Relaxed structures from a DFT study of interstitial H in amorphous In-Ga-Zn oxide (In:Ga:Zn = 1:4:1)

They can include metastable forms and reference structures, such as a clean host or a free molecule. Learned potentials proposed many of the starting structures, and made any amorphous part.

A periodic cell (Ga48HIn12O102Zn12, charge -1), relaxed in r2SCAN:
175
Lattice="12.9088 0 0 0 12.9088 0 0 0 12.9088" pbc="T T T"
In 2.9 10.199 0.044
O 7.95 1.732 0.147
In 1.239 0.132 0.29
O 10.716 9.395 0.345
Ga 7.309 4.134 0.513
O 4.907 10.915 0.499
O 6.815 5.98 0.6
O 12.429 1.239 0.69
Ga 6.264 9.73 0.902
O 0.16 3.645 0.983
Zn 10.866 0.086 1.122
Ga 0.798 5.376 1.123
O 7.88 10.659 1.092
Ga 4.535 12.629 1.082
O 12.84 11.469 1.16
O 10.062 2.046 1.294
Ga 8.914 6.628 1.296
O 2.752 12.307 1.445
O 3.85 2.977 1.51
O 4.212 6.717 1.466
In 11.909 8.027 1.492
O 8.975 4.794 1.556
Ga 11.741 2.639 1.99
O 6.929 3.207 2.049
O 2.391 9.605 1.961
Ga 8.315 1.802 2.135
O 0.628 6.91 2.106
Ga 6.014 6.964 2.131
O 7.736 7.737 2.192
O 10.315 7.139 2.416
O 5.445 8.857 2.359
Ga 0.835 10.546 2.525
H 7.42 0.598 2.582
O 9.722 12.498 2.645
O 4.81 0.464 2.734
Ga 2.549 3.143 2.792
O 1.72 4.752 2.838
Ga 8.52 11.085 2.876
In 5.375 2.508 3.107
O 11.387 4.095 3.114
Zn 3.556 5.723 3.065
Ga 3.684 8.939 3.061
O 12.734 9.153 3.143
Ga 9.554 4.364 3.274
O 1.859 1.576 3.389
O 11.914 1.333 3.495
Zn 2.924 12.816 3.505
O 5.514 6.054 3.636
O 8.968 2.648 3.749
O 2.867 7.433 3.83
Ga 0.865 7.715 3.845
O 6.924 11.181 3.807
O 9.428 9.93 3.938
O 1.415 11.587 3.898
O 3.922 3.748 4.049
In 9.039 7.865 3.995
Ga 10.675 0.104 4.149
Zn 0.032 4.69 4.129
Zn 5.811 12.61 4.269
O 8.871 5.678 4.421
Zn 6.196 9.508 4.434
O 4.248 10.02 4.437
Ga 0.465 1.564 4.602
O 11.579 11.525 4.675
O 12.757 6.45 4.787
O 6.194 1.545 4.893
O 7.182 7.999 5.082
Ga 6.019 6.564 5.341
O 4.034 12.699 5.282
O 0.479 3.223 5.353
O 1.386 8.492 5.519
Ga 0.421 11.394 5.475
In 8.137 1.891 5.561
O 10.459 8.268 5.576
Ga 10.635 10.126 5.559
O 9.719 0.532 5.664
Ga 2.913 7.46 5.846
Ga 3.898 4.319 5.869
Ga 3.614 10.983 5.895
O 0.524 0.34 5.991
Ga 11.681 7.059 6.11
O 4.722 7.657 6.095
O 5.601 4.929 6.215
Ga 8.895 5.34 6.22
O 2.608 5.629 6.205
Zn 4.516 1.299 6.5
O 8.225 3.666 6.528
O 12.386 10.195 6.612
O 1.945 10.931 6.611
O 3.119 2.863 6.665
O 10.616 5.646 6.675
O 9.532 10.852 6.926
Ga 1.365 3.365 6.973
O 4.827 10.421 7.159
Ga 1.022 9.358 7.28
O 7.628 6.065 7.396
Ga 9.919 12.615 7.424
O 5.783 2.459 7.561
Ga 6.694 4.118 7.639
O 2.43 8.062 7.733
Zn 5.28 8.585 7.663
Ga 0.386 0.379 7.831
O 0.346 4.635 7.84
O 12.469 7.525 7.773
O 8.594 0.995 8.003
Zn 11.32 4.733 8.151
In 1.454 6.288 8.188
O 11.554 0.051 8.273
O 4.439 0.278 8.334
O 0.886 2.116 8.293
O 10.969 2.929 8.622
O 9.471 8.103 8.742
In 8.599 10.086 8.728
Ga 5.03 11.491 8.654
O 6.946 8.725 8.805
O 6.88 11.495 8.83
Ga 7.897 7.106 8.875
Ga 9.262 2.406 9.03
O 8.098 3.771 9.115
Ga 11.16 7.495 9.101
Ga 5.133 1.822 9.152
O 1.223 9.762 9.228
O 1.507 12.69 9.167
O 5.732 4.57 9.255
O 2.861 5.182 9.313
O 4.675 7.626 9.324
O 9.437 11.891 9.407
Ga 12.54 2.726 9.537
Ga 7.813 12.875 9.632
Ga 4.504 5.822 9.689
O 10.912 5.787 9.734
In 2.906 8.676 9.823
O 4.362 10.345 9.976
Zn 2.183 1.289 10.187
O 6.642 1.39 10.164
Ga 1.064 11.269 10.207
O 3.792 2.337 10.291
O 1.247 7.081 10.301
Zn 5.868 9.25 10.44
O 7.404 6.284 10.483
In 11.001 12.824 10.47
Ga 7.116 4.285 10.58
O 9.455 1.455 10.652
O 11.461 8.347 10.71
O 12.525 1.337 10.778
O 0.39 3.839 10.776
Zn 1.715 5.151 10.869
O 12.297 11.256 10.957
O 8.74 9.755 11.123
O 4.744 6.088 11.548
O 7.449 12.264 11.508
Ga 0.113 7.717 11.573
In 10.618 5.314 11.739
Ga 9.935 8.57 11.779
O 2.021 11.625 11.757
O 8.565 4.143 11.903
Ga 6.419 6.837 11.938
Ga 6.697 0.988 11.986
O 11.088 3.354 12.05
O 6.038 3.585 12.035
O 3.175 8.423 11.954
O 1.917 1.857 12.165
Ga 0.001 2.657 12.244
Ga 9.499 2.46 12.284
O 6.28 8.645 12.259
Ga 8.659 11.18 12.332
In 4.007 2.734 12.354
O 9.414 6.936 12.43
O 10.314 12.008 12.471
Ga 12.056 10.536 12.63
O 5.016 0.872 12.674
O 2.169 5.469 12.735
O 12.299 6.364 12.699
Ga 3.478 6.767 12.734
O 0.438 9.108 12.726

A periodic cell (Ga48HIn12O102Zn12, charge -1), relaxed in HSE06:
175
Lattice="12.9088 0 0 0 12.9088 0 0 0 12.9088" pbc="T T T"
In 2.928 10.209 0.03
O 7.948 1.768 0.135
In 1.241 0.126 0.287
O 10.73 9.39 0.348
Ga 7.304 4.139 0.5
O 4.911 10.924 0.503
O 6.807 5.982 0.598
O 12.443 1.235 0.703
Ga 6.264 9.733 0.897
O 0.157 3.643 0.98
Zn 10.866 0.083 1.121
Ga 0.79 5.374 1.115
O 7.882 10.649 1.099
O 12.862 11.46 1.145
Ga 4.539 12.636 1.09
O 10.069 2.041 1.279
Ga 8.913 6.631 1.301
O 4.21 6.74 1.447
O 2.758 12.335 1.441
O 3.852 2.963 1.502
In 11.907 8.025 1.5
O 8.97 4.802 1.556
O 2.417 9.631 1.942
Ga 11.742 2.634 1.988
O 6.922 3.214 2.037
Ga 8.319 1.832 2.112
O 0.587 6.879 2.128
Ga 6.008 6.965 2.125
O 7.73 7.719 2.203
O 10.306 7.155 2.418
O 5.447 8.862 2.352
Ga 0.855 10.547 2.509
H 7.455 0.603 2.561
O 4.821 0.468 2.736
O 9.736 12.481 2.655
Ga 2.567 3.139 2.797
O 1.738 4.744 2.825
Ga 8.526 11.08 2.883
Zn 3.534 5.748 3.038
In 5.385 2.504 3.1
O 11.395 4.091 3.105
Ga 3.688 8.948 3.055
O 12.759 9.152 3.122
Ga 9.57 4.385 3.264
O 1.858 1.589 3.409
O 11.907 1.335 3.505
Zn 2.919 12.829 3.506
O 5.485 6.062 3.623
O 8.979 2.671 3.72
O 2.852 7.454 3.815
O 6.938 11.192 3.818
Ga 0.854 7.714 3.851
O 9.419 9.92 3.95
O 1.408 11.587 3.89
O 3.938 3.722 4.047
In 9.035 7.86 4.002
Zn 0.035 4.698 4.126
Ga 10.674 0.101 4.157
Zn 5.821 12.623 4.276
O 8.893 5.676 4.432
Zn 6.204 9.515 4.425
O 4.253 10.022 4.431
Ga 0.458 1.569 4.608
O 11.569 11.526 4.697
O 12.751 6.453 4.8
O 6.226 1.557 4.866
O 7.172 7.983 5.07
Ga 5.995 6.564 5.324
O 4.041 12.704 5.286
O 0.467 3.225 5.355
In 8.154 1.917 5.504
O 1.387 8.483 5.522
Ga 0.421 11.393 5.468
O 10.46 8.265 5.574
Ga 10.632 10.12 5.569
O 9.706 0.545 5.663
Ga 2.908 7.454 5.84
Ga 3.898 4.315 5.858
Ga 3.623 10.985 5.887
O 0.515 0.337 5.993
Ga 11.669 7.05 6.12
O 4.712 7.658 6.088
O 5.598 4.934 6.207
Ga 8.893 5.326 6.228
O 2.619 5.63 6.189
Zn 4.47 1.297 6.531
O 8.209 3.655 6.522
O 12.398 10.191 6.606
O 1.953 10.927 6.588
O 3.097 2.873 6.657
O 10.609 5.638 6.688
O 9.535 10.854 6.936
Ga 1.348 3.371 6.974
O 4.831 10.426 7.153
Ga 1.035 9.366 7.269
O 7.641 6.049 7.41
Ga 9.913 12.618 7.422
O 5.745 2.468 7.574
Ga 6.681 4.111 7.638
O 2.421 8.058 7.732
Zn 5.274 8.587 7.657
Ga 0.367 0.386 7.831
O 0.356 4.657 7.83
O 12.451 7.515 7.779
O 8.603 0.968 8.04
Zn 11.335 4.739 8.165
In 1.453 6.299 8.194
O 11.539 0.053 8.277
O 4.444 0.266 8.348
O 0.85 2.123 8.284
O 10.954 2.943 8.648
In 8.602 10.078 8.727
Ga 5.039 11.481 8.652
O 9.467 8.104 8.751
O 6.95 8.719 8.798
O 6.884 11.477 8.844
Ga 7.896 7.104 8.875
Ga 9.255 2.392 9.046
O 8.072 3.738 9.117
Ga 11.154 7.497 9.108
Ga 5.144 1.802 9.166
O 5.739 4.605 9.246
O 1.248 9.781 9.215
O 1.485 12.706 9.171
O 2.856 5.205 9.32
O 4.661 7.636 9.317
O 9.44 11.861 9.429
Ga 12.516 2.697 9.555
Ga 7.824 12.852 9.639
Ga 4.5 5.835 9.687
O 10.915 5.792 9.748
In 2.903 8.682 9.818
O 4.364 10.342 9.967
Zn 2.185 1.293 10.199
O 6.644 1.357 10.171
Ga 1.064 11.274 10.203
O 3.81 2.32 10.309
O 1.234 7.088 10.297
Zn 5.868 9.246 10.431
O 7.404 6.294 10.489
In 10.994 12.8 10.478
Ga 7.114 4.302 10.574
O 9.469 1.45 10.666
O 11.457 8.343 10.716
O 12.501 1.32 10.796
O 0.413 3.798 10.771
Zn 1.693 5.155 10.865
O 12.303 11.246 10.96
O 8.741 9.74 11.145
O 4.737 6.114 11.54
O 7.475 12.258 11.522
Ga 0.103 7.705 11.578
In 10.613 5.32 11.742
Ga 9.943 8.565 11.791
O 2.015 11.613 11.761
O 8.566 4.153 11.898
Ga 6.414 6.839 11.941
O 3.164 8.44 11.941
Ga 6.721 0.972 11.989
O 11.093 3.369 12.047
O 6.032 3.61 12.025
O 1.922 1.838 12.168
Ga 9.507 2.474 12.274
Ga 0.002 2.648 12.251
O 6.27 8.646 12.259
Ga 8.675 11.164 12.343
In 4.03 2.706 12.359
O 9.422 6.935 12.442
O 10.322 11.996 12.476
Ga 12.075 10.518 12.629
O 5.046 0.867 12.687
O 2.15 5.508 12.728
O 12.289 6.357 12.697
Ga 3.47 6.786 12.72
O 0.428 9.081 12.738

A periodic cell (Ga48HIn12O102Zn12, charge -1), relaxed in r2SCAN:
175
Lattice="12.9088 0 0 0 12.9088 0 0 0 12.9088" pbc="T T T"
In 3.088 10.2 0.023
In 1.346 0.106 0.236
O 8.092 1.361 0.205
O 10.662 9.425 0.283
Ga 7.3 4.157 0.541
O 6.769 5.995 0.558
O 5.027 10.879 0.594
O 12.549 1.227 0.673
O 0.149 3.645 0.941
Ga 6.372 9.619 1.042
O 0.041 11.43 1.031
Ga 0.745 5.384 1.1
Ga 4.622 12.594 1.148
Zn 11.103 12.905 1.087
Ga 8.805 6.707 1.217
O 7.867 10.764 1.192
O 10.165 2.038 1.263
O 4.172 6.672 1.421
O 3.865 2.97 1.518
In 11.861 8.037 1.452
O 2.825 12.319 1.467
O 8.856 4.885 1.589
O 6.959 2.937 1.909
O 2.378 9.601 1.888
Ga 11.781 2.685 1.991
O 7.616 7.909 2.025
Ga 8.495 1.797 2.13
O 0.517 6.872 2.139
Ga 5.934 6.97 2.093
O 10.193 7.229 2.357
O 5.347 8.822 2.442
H 10.759 12.136 2.429
Ga 0.843 10.543 2.464
O 4.896 0.476 2.767
Ga 2.54 3.138 2.782
O 1.705 4.745 2.809
O 11.401 4.215 3.036
Zn 3.516 5.725 3.039
Ga 8.281 11.254 3.006
O 8.7 0.182 3.133
In 5.38 2.542 3.116
Ga 3.592 8.966 3.079
O 12.702 9.18 3.096
Ga 9.586 4.511 3.258
O 1.841 1.584 3.396
O 11.867 1.456 3.5
Zn 2.908 12.827 3.504
O 5.536 5.998 3.589
O 8.976 2.809 3.688
O 2.82 7.42 3.801
Ga 0.809 7.74 3.84
In 8.979 7.993 3.929
O 9.379 10.095 3.874
O 6.712 11.117 3.933
O 1.377 11.593 3.856
Ga 10.564 0.153 3.951
O 3.907 3.755 4.045
Zn 0.036 4.744 4.12
O 8.881 5.783 4.427
Zn 5.769 12.654 4.394
Zn 5.999 9.445 4.546
O 4.089 10.052 4.466
Ga 0.424 1.605 4.6
O 11.515 11.65 4.683
O 6.265 1.594 4.838
O 12.709 6.492 4.811
O 7.165 7.992 5.036
O 0.48 3.271 5.338
Ga 6.004 6.545 5.303
O 3.976 12.754 5.329
Ga 0.379 11.437 5.431
In 8.213 1.938 5.452
O 10.42 8.349 5.493
O 1.387 8.554 5.47
Ga 10.623 10.202 5.48
O 9.856 0.689 5.638
Ga 2.904 7.498 5.825
Ga 3.876 4.339 5.859
Ga 3.546 11.027 5.937
O 0.545 0.373 5.971
O 4.737 7.723 6.003
Ga 11.617 7.131 6.104
O 5.584 4.933 6.212
Ga 8.86 5.388 6.219
O 2.611 5.664 6.178
O 8.222 3.688 6.505
O 12.358 10.208 6.546
Zn 4.42 1.323 6.584
O 1.875 10.996 6.632
O 3.098 2.894 6.675
O 10.56 5.739 6.73
O 9.505 10.944 6.821
Ga 1.339 3.396 6.975
O 4.772 10.41 7.175
Ga 1.003 9.377 7.255
Ga 9.989 12.691 7.306
O 7.588 6.064 7.418
O 5.793 2.423 7.559
Ga 6.694 4.095 7.633
O 2.412 8.079 7.678
Zn 5.297 8.561 7.672
Ga 0.426 0.37 7.812
O 0.318 4.68 7.802
O 12.44 7.587 7.754
O 8.634 0.928 8.027
Zn 11.303 4.722 8.127
O 11.586 0.019 8.245
In 1.448 6.316 8.185
O 0.876 2.124 8.279
O 4.458 0.257 8.377
In 8.622 10.075 8.533
O 10.956 2.915 8.604
O 9.45 8.095 8.729
Ga 5.048 11.465 8.667
O 6.95 8.75 8.815
Ga 7.848 7.114 8.897
O 6.904 11.449 8.852
Ga 9.26 2.369 9.032
O 8.1 3.737 9.131
O 4.624 7.468 9.145
Ga 11.137 7.472 9.083
Ga 5.214 1.789 9.182
O 1.35 9.762 9.218
O 1.543 12.704 9.161
O 5.731 4.493 9.266
O 2.805 5.091 9.27
O 9.47 11.758 9.441
Ga 12.511 2.679 9.536
Ga 4.456 5.723 9.633
Ga 7.901 12.812 9.646
O 10.905 5.767 9.73
In 3.062 8.688 9.796
O 4.555 10.302 10.043
Zn 2.236 1.318 10.141
O 6.7 1.316 10.205
Ga 1.152 11.259 10.197
O 3.862 2.322 10.293
O 1.221 7.039 10.271
In 11.034 12.745 10.423
O 7.385 6.253 10.497
O 9.444 1.363 10.625
Ga 7.113 4.253 10.599
Zn 6.373 9.757 10.622
O 11.429 8.343 10.685
O 12.525 1.283 10.759
O 0.383 3.789 10.76
Zn 1.685 5.12 10.844
O 12.375 11.216 10.927
O 8.586 9.712 11.225
O 4.686 6.078 11.494
Ga 0.076 7.646 11.538
O 7.389 12.085 11.49
In 10.601 5.248 11.728
Ga 9.889 8.555 11.735
O 2.136 11.584 11.735
Ga 6.329 6.88 11.88
O 3.133 8.414 11.924
Ga 6.734 0.843 12.016
O 11.073 3.276 11.975
O 8.554 4.019 11.957
O 1.967 1.849 12.123
O 6.052 3.56 12.069
Ga 0.007 2.611 12.225
Ga 9.51 2.336 12.279
O 6.243 8.661 12.317
In 4.052 2.681 12.363
O 9.405 6.904 12.379
Ga 8.7 11.181 12.421
O 10.34 12.032 12.434
Ga 12.094 10.462 12.57
O 5.052 0.816 12.697
O 2.107 5.486 12.712
O 12.251 6.309 12.683
Ga 3.429 6.756 12.692
O 0.357 8.979 12.753

A periodic cell (Ga48HIn12O102Zn12, charge -1), relaxed in HSE06:
175
Lattice="12.9088 0 0 0 12.9088 0 0 0 12.9088" pbc="T T T"
In 3.08 10.202 0.005
In 1.344 0.104 0.224
O 8.101 1.381 0.199
O 10.675 9.412 0.294
Ga 7.303 4.155 0.534
O 6.758 5.982 0.563
O 5.001 10.89 0.585
O 12.566 1.23 0.675
O 0.149 3.648 0.94
Ga 6.346 9.643 1.022
O 0.056 11.426 1.015
Zn 11.11 0.003 1.08
Ga 0.741 5.386 1.094
Ga 4.605 12.601 1.15
O 10.181 2.034 1.25
Ga 8.819 6.699 1.235
O 7.857 10.751 1.198
O 4.174 6.715 1.402
O 3.871 2.963 1.508
In 11.863 8.037 1.467
O 2.813 12.348 1.462
O 8.862 4.881 1.588
O 6.971 2.938 1.906
O 2.402 9.629 1.877
Ga 11.786 2.686 1.99
Ga 8.509 1.798 2.113
Ga 5.937 6.974 2.088
O 7.625 7.867 2.054
O 0.49 6.85 2.156
O 10.199 7.235 2.37
O 5.363 8.836 2.433
H 10.8 12.125 2.435
Ga 0.858 10.552 2.45
O 4.883 0.473 2.769
Ga 2.564 3.139 2.789
O 1.728 4.743 2.798
O 11.41 4.211 3.035
Zn 3.5 5.757 3.009
Ga 8.287 11.25 3.007
O 8.732 0.174 3.1
In 5.392 2.528 3.097
Ga 3.603 8.975 3.07
O 12.729 9.181 3.079
Ga 9.6 4.517 3.251
O 1.842 1.604 3.416
O 11.87 1.459 3.501
Zn 2.897 12.843 3.505
O 5.499 6.013 3.579
O 8.999 2.811 3.663
O 2.809 7.445 3.786
Ga 0.808 7.744 3.845
O 1.368 11.598 3.85
Ga 10.57 0.156 3.944
In 8.977 7.985 3.938
O 9.37 10.084 3.883
O 3.932 3.721 4.043
O 6.732 11.137 3.952
Zn 0.041 4.759 4.117
O 8.892 5.77 4.433
Zn 5.769 12.669 4.4
Zn 6.019 9.456 4.524
O 4.102 10.056 4.457
Ga 0.42 1.615 4.606
O 11.501 11.657 4.704
O 6.313 1.6 4.787
O 12.708 6.504 4.82
O 7.155 7.977 5.028
O 0.466 3.278 5.341
Ga 5.979 6.547 5.287
O 3.983 12.757 5.341
In 8.226 1.969 5.409
Ga 0.377 11.441 5.425
O 10.418 8.347 5.494
O 1.395 8.548 5.473
Ga 10.62 10.197 5.484
O 9.835 0.699 5.624
Ga 3.878 4.332 5.843
Ga 2.899 7.486 5.824
Ga 3.558 11.024 5.927
O 0.533 0.374 5.972
O 4.726 7.72 6.002
Ga 11.605 7.124 6.112
O 5.583 4.936 6.203
Ga 8.856 5.378 6.224
O 2.62 5.658 6.155
O 8.207 3.681 6.502
O 12.371 10.204 6.533
Zn 4.348 1.314 6.631
O 1.885 10.994 6.608
O 3.075 2.906 6.671
O 10.556 5.725 6.728
O 9.515 10.947 6.834
Ga 1.321 3.411 6.975
Ga 1.019 9.386 7.238
O 4.774 10.413 7.171
Ga 9.988 12.702 7.279
O 7.603 6.05 7.434
O 5.759 2.426 7.568
Ga 6.679 4.086 7.632
O 2.397 8.07 7.678
Zn 5.298 8.562 7.665
Ga 0.401 0.384 7.811
O 0.323 4.704 7.798
O 12.418 7.58 7.76
O 8.653 0.894 8.062
Zn 11.31 4.731 8.14
O 11.567 0.018 8.243
In 1.438 6.331 8.203
O 0.838 2.136 8.267
O 4.459 0.244 8.399
In 8.627 10.072 8.525
O 10.94 2.93 8.631
O 9.447 8.102 8.734
Ga 5.064 11.456 8.663
O 6.96 8.746 8.807
Ga 7.853 7.111 8.899
O 6.915 11.437 8.852
Ga 9.254 2.353 9.048
O 8.072 3.699 9.134
O 4.609 7.484 9.14
Ga 11.13 7.479 9.094
Ga 5.23 1.768 9.194
O 1.378 9.783 9.202
O 1.517 12.723 9.161
O 5.736 4.528 9.259
O 2.8 5.121 9.282
O 9.465 11.71 9.496
Ga 12.489 2.656 9.551
Ga 4.453 5.741 9.632
O 10.896 5.776 9.741
Ga 7.914 12.784 9.659
In 3.068 8.709 9.786
O 4.565 10.3 10.034
Zn 2.242 1.32 10.152
O 6.708 1.285 10.21
Ga 1.148 11.267 10.19
O 3.883 2.307 10.307
O 1.184 7.037 10.27
In 11.027 12.722 10.427
O 7.387 6.261 10.505
O 9.458 1.356 10.639
Ga 7.11 4.263 10.595
Zn 6.373 9.726 10.613
O 11.415 8.339 10.699
O 12.499 1.268 10.771
O 0.404 3.753 10.756
Zn 1.661 5.127 10.845
O 12.377 11.204 10.927
O 8.571 9.684 11.268
O 4.684 6.1 11.487
Ga 0.059 7.64 11.548
O 7.404 12.079 11.507
In 10.598 5.255 11.729
O 2.131 11.582 11.73
Ga 9.887 8.544 11.758
Ga 6.332 6.871 11.894
O 3.117 8.429 11.904
Ga 6.755 0.831 12.02
O 11.079 3.294 11.975
O 8.555 4.022 11.953
O 1.977 1.835 12.121
O 6.052 3.573 12.061
Ga 0.008 2.608 12.23
Ga 9.52 2.347 12.271
O 6.228 8.652 12.326
In 4.073 2.66 12.365
O 9.409 6.894 12.399
Ga 8.707 11.163 12.428
O 10.347 12.007 12.444
Ga 12.096 10.454 12.572
O 5.08 0.819 12.715
O 2.094 5.524 12.708
O 12.242 6.302 12.685
Ga 3.426 6.777 12.677
O 0.346 8.966 12.762
